Relaxed structures: R-3m KErS2(0001) on F-43m ZnSe(111)A

4 cells of KErS2(0001) on 4 of ZnSe(111)A, with [11-20] along [10-1]; the film is strained by +0.3% and +0.3% in the plane and −0.1% along its normal. The learned potential PET-MAD placed the film on the substrate, for up to three pairs of terminations. DFT then relaxed up to 6 Å on each side of the interface, with the rest of the substrate held and the rest of the film rigid, and the same atoms of each slab alone.

The interface (12 Er, 12 K, 24 S, 28 Se and 28 Zn atoms), relaxed in r2SCAN+rVV10:
104
Lattice="7.9828 0 0 -3.9914 6.9133 0 0 0 57.6" pbc="T T F"
Zn 5.972 1.14 6.71
Se -1.987 5.759 7.376
Se -0.062 2.266 7.474
Se 4.044 2.282 7.503
Se 2.007 5.814 7.508
Zn 1.977 3.442 8.241
Zn -1.993 3.614 8.424
Zn -3.844 6.835 8.425
Zn -0.131 6.833 8.429
Se 1.993 3.455 10.719
Se -1.996 3.461 10.849
Se -3.987 6.91 10.851
Se -0.004 6.912 10.855
Zn 1.996 1.152 11.623
Zn 5.987 1.152 11.623
Zn 0 4.609 11.623
Zn 3.991 4.609 11.623
Se 1.996 1.152 14.068
Se 5.987 1.152 14.068
Se 0 4.609 14.068
Se 3.991 4.609 14.068
Zn 0 2.304 14.882
Zn 3.991 2.304 14.882
Zn -1.996 5.761 14.882
Zn 1.996 5.761 14.882
Se 0 2.304 17.327
Se 3.991 2.304 17.327
Se -1.996 5.761 17.327
Se 1.996 5.761 17.327
Zn 0 0 18.141
Zn 3.991 0 18.141
Zn -1.996 3.457 18.141
Zn 1.996 3.457 18.141
Se 0 0 20.586
Se 3.991 0 20.586
Se -1.996 3.457 20.586
Se 1.996 3.457 20.586
Zn 1.996 1.152 21.4
Zn 5.987 1.152 21.4
Zn 0 4.609 21.4
Zn 3.991 4.609 21.4
Se 3.982 4.584 23.833
Se 1.977 1.157 23.857
Se 5.986 1.156 23.857
Se -0.01 4.599 23.855
Zn -0.008 2.301 24.75
Zn 3.983 2.293 24.682
Zn 2.005 5.75 24.66
Zn -2.021 5.75 24.657
Se -2.219 5.863 27.092
Se 2.173 5.854 27.097
Se -0.013 2.209 27.21
Se 3.977 2.281 27.19
Zn -0.021 6.668 27.164
Zn -1.911 3.582 27.556
Zn 1.885 3.575 27.564
K 1.886 0.858 29.668
K 6.041 0.863 29.667
S 1.957 3.254 31.401
S 5.968 3.255 31.403
S -0.029 6.667 31.461
S 3.962 6.658 31.543
Er -0.03 2.1 32.924
Er 3.961 2.103 32.891
Er -2.021 5.508 32.925
Er 1.96 5.508 32.925
S 1.975 0.936 34.371
S 5.945 0.935 34.371
S -0.032 4.378 34.402
S 3.96 4.37 34.39
K 1.965 3.23 36.543
K 5.956 3.23 36.543
K -0.031 6.686 36.543
K 3.961 6.686 36.543
S -0.032 2.076 38.709
S 3.96 2.076 38.709
S -2.027 5.533 38.709
S 1.964 5.533 38.709
Er 1.965 0.925 40.172
Er 5.956 0.925 40.172
Er -0.031 4.382 40.172
Er 3.961 4.382 40.172
S 1.965 3.23 41.634
S 5.957 3.23 41.634
S -0.031 6.687 41.634
S 3.961 6.687 41.634
K -0.031 2.077 43.799
K 3.961 2.077 43.799
K -2.027 5.534 43.799
K 1.965 5.534 43.799
S 1.963 0.942 45.937
S 5.955 0.942 45.937
S -0.032 4.366 45.935
S 3.959 4.366 45.935
Er -0.033 6.666 47.419
Er 3.958 6.666 47.419
Er 1.963 3.246 47.459
Er 5.954 3.246 47.459
S -2.026 5.538 48.917
S 1.966 5.538 48.917
S -0.032 2.075 48.952
S 3.96 2.075 48.952
K 1.966 0.899 50.804
K 5.957 0.899 50.804

The strained slab of R-3m KErS2(0001) alone (12 Er, 12 K and 24 S atoms), relaxed in r2SCAN+rVV10:
48
Lattice="7.9828 0 0 -3.9914 6.9133 0 0 0 34.56" pbc="T T F"
K 1.956 0.932 6.726
K 5.95 0.933 6.726
S -0.038 6.674 8.546
S 3.953 6.674 8.547
S 1.958 3.217 8.569
S 5.95 3.217 8.569
Er -0.039 2.087 10.04
Er 3.953 2.087 10.039
Er -2.035 5.497 10.007
Er 1.956 5.497 10.007
S 1.956 0.899 11.486
S 5.947 0.899 11.486
S -0.04 4.384 11.49
S 3.951 4.384 11.49
K 1.956 3.218 13.654
K 5.948 3.218 13.654
K -0.04 6.674 13.654
K 3.952 6.674 13.654
S -0.04 2.065 15.82
S 3.951 2.065 15.82
S -2.036 5.521 15.82
S 1.955 5.521 15.82
Er 1.956 0.914 17.282
Er 5.948 0.914 17.282
Er -0.039 4.37 17.282
Er 3.952 4.37 17.282
S 1.956 3.218 18.744
S 5.948 3.218 18.744
S -0.039 6.675 18.744
S 3.952 6.675 18.744
K -0.039 2.066 20.909
K 3.952 2.066 20.909
K -2.035 5.522 20.909
K 1.956 5.522 20.909
S 1.954 0.93 23.047
S 5.946 0.93 23.047
S -0.041 4.354 23.046
S 3.95 4.354 23.046
Er -0.042 6.654 24.529
Er 3.949 6.654 24.529
Er 1.954 3.235 24.569
Er 5.945 3.235 24.569
S -2.034 5.526 26.027
S 1.957 5.526 26.027
S -0.041 2.063 26.062
S 3.951 2.063 26.062
K 1.957 0.887 27.914
K 5.948 0.887 27.914

The interface (12 Er, 12 K, 24 S, 28 Se and 28 Zn atoms), relaxed in r2SCAN+rVV10:
104
Lattice="7.9828 0 0 -3.9914 6.9133 0 0 0 60.48" pbc="T T F"
Se 3.997 2.266 6.955
Se -1.95 5.787 6.961
Se 1.966 5.786 6.957
Zn 4 0.006 7.935
Zn 2.423 3.704 7.983
Zn 5.571 3.703 7.984
Zn 3.998 6.431 7.983
Se 0.004 0.018 10.357
Se 3.994 0.002 10.384
Se 1.983 3.449 10.357
Se -1.98 3.45 10.361
Zn 2.017 1.144 11.181
Zn 5.972 1.144 11.18
Zn 0.002 4.631 11.18
Zn 3.991 4.611 11.189
Se 1.996 1.152 13.627
Se 5.987 1.152 13.627
Se 0 4.609 13.627
Se 3.991 4.609 13.627
Zn 0 2.304 14.441
Zn 3.991 2.304 14.441
Zn -1.996 5.761 14.441
Zn 1.996 5.761 14.441
Se 0 2.304 16.886
Se 3.991 2.304 16.886
Se -1.996 5.761 16.886
Se 1.996 5.761 16.886
Zn 0 0 17.7
Zn 3.991 0 17.7
Zn -1.996 3.457 17.7
Zn 1.996 3.457 17.7
Se 0 0 20.145
Se 3.991 0 20.145
Se -1.996 3.457 20.145
Se 1.996 3.457 20.145
Zn 1.996 1.152 20.959
Zn 5.987 1.152 20.959
Zn 0 4.609 20.959
Zn 3.991 4.609 20.959
Se 1.996 1.152 23.404
Se 5.987 1.152 23.404
Se 0 4.609 23.404
Se 3.991 4.609 23.404
Zn 3.993 2.3 24.058
Zn -1.994 5.753 24.218
Zn 1.997 5.753 24.206
Zn 0.001 2.338 24.386
Se 3.98 2.224 26.433
Se -2.061 5.693 26.704
Se 2.066 5.708 26.685
Zn -0.002 6.842 26.823
Zn 0.006 0.195 26.999
Se 0.004 2.558 27.023
Zn 5.647 3.39 27.842
Zn 2.357 3.454 27.841
Se 4.009 3.779 29.548
K 2.974 2.104 32.262
K -3.081 5.532 32.264
S 0.96 3.237 34.204
S 4.937 3.246 34.208
S -1.055 6.7 34.185
S 2.947 6.695 34.212
Er 4.958 0.925 35.63
Er -1.025 4.382 35.626
Er 0.936 0.945 35.658
Er 2.932 4.401 35.666
S -1.052 2.093 37.125
S 2.957 2.079 37.131
S -3.026 5.539 37.13
S 0.941 5.55 37.127
K 0.953 3.239 39.279
K 4.945 3.239 39.279
K -1.043 6.696 39.279
K 2.949 6.696 39.279
S 0.953 0.934 41.445
S 4.945 0.934 41.445
S -1.042 4.39 41.445
S 2.949 4.39 41.445
Er -1.043 2.087 42.908
Er 2.949 2.087 42.908
Er -3.039 5.544 42.908
Er 0.953 5.544 42.908
S 0.953 3.24 44.37
S 4.944 3.24 44.37
S -1.043 6.696 44.37
S 2.949 6.696 44.37
K 0.953 0.935 46.535
K 4.945 0.935 46.535
K -1.043 4.391 46.535
K 2.949 4.391 46.535
S -1.03 2.078 48.671
S 2.933 2.094 48.673
S 0.966 5.535 48.671
S -3.054 5.551 48.673
Er 0.938 3.246 50.195
Er 4.961 3.227 50.155
Er -1.026 6.683 50.155
Er 2.933 6.702 50.195
S 0.955 0.933 51.688
S 4.941 0.937 51.653
S -1.046 4.394 51.653
S 2.951 4.389 51.688
K 2.972 2.075 53.54
K -3.015 5.531 53.54
